Monoclinic Y4In3GaSe2 from first principles

Y4In3GaSe2 was modelled from Y2Ga2Se (R-3m; itself a constructed crystal) by replacing 75% of the Ga by In in an ordered pattern.

We optimised the atoms and lattice with plane-wave r2SCAN in our DFT code, keeping the symmetry. For comparison we relaxed it with PBEsol (our DFT code) and the machine-learned potential PET-OMAD-S.

Computing times, on virtual CPUs of a shared AMD EPYC server
Method | k-points | One run
r2SCAN (our DFT code) | 8×5×5 | 3.5 min on 1 CPU
PBEsol (our DFT code) | 8×5×5 | 1.9 min on 1 CPU
MS1 (VASP) | 8×5×5 | not given
HSE06 (our DFT code) | 8×5×5 | 2.2 min on 8 CPUs
PET-OMAD-S | n/a | 1.2 s on 1 CPU
One run is the wall time to compute the 10-atom cell from scratch, at fixed geometry with those k-points, plus any analysis of its bands, orbitals and charges, which differs between methods.

The density of states is a broadened average over interpolated bands, and can be 20% or more from the value at the Fermi level itself.

Monoclinic, Pm (No. 6), with a = 7.531 Å, b = 4.339 Å, c = 8.080 Å, β = 108.1°
In 1a (0.802, 0, 0.450), 1b (0.331, 1/2, 0.443), 1a (0.183, 0, 0.555)
Ga 1b (0.693, 1/2, 0.573)
Se 1a (0.997, 0, 0.001), 1b (0.502, 1/2, 0.996)
Y 1b (0.087, 1/2, 0.785), 1a (0.599, 0, 0.779), 1b (0.906, 1/2, 0.218), 1a (0.400, 0, 0.199)

Formation energy (eV/atom): r2SCAN gives −1.144, PBEsol gives −1.011, PET-OMAD-S gives −1.018
Volume per atom (Å³): r2SCAN gives 25.10, PBEsol gives 23.98, PET-OMAD-S gives 24.03
Bulk modulus (GPa): PBEsol gives 70, PET-OMAD-S gives 68
Density of states within 0.4 eV of E_F (states/eV per atom): r2SCAN gives 0.22, PBEsol gives 0.27
Shear modulus (GPa): PBEsol gives 39, PET-OMAD-S gives 41
Debye temperature from elasticity (K): PBEsol gives 284, PET-OMAD-S gives 290

It has no band gap in r2SCAN, and the states at the Fermi level are mainly Y d. It has none in HSE06 either.

At 0 K, r2SCAN finds no imaginary vibration at the zone centre. Its r2SCAN energy of mixing from Y2Ga2Se and Y2In2Se in the R-3m structure is +10 meV/atom.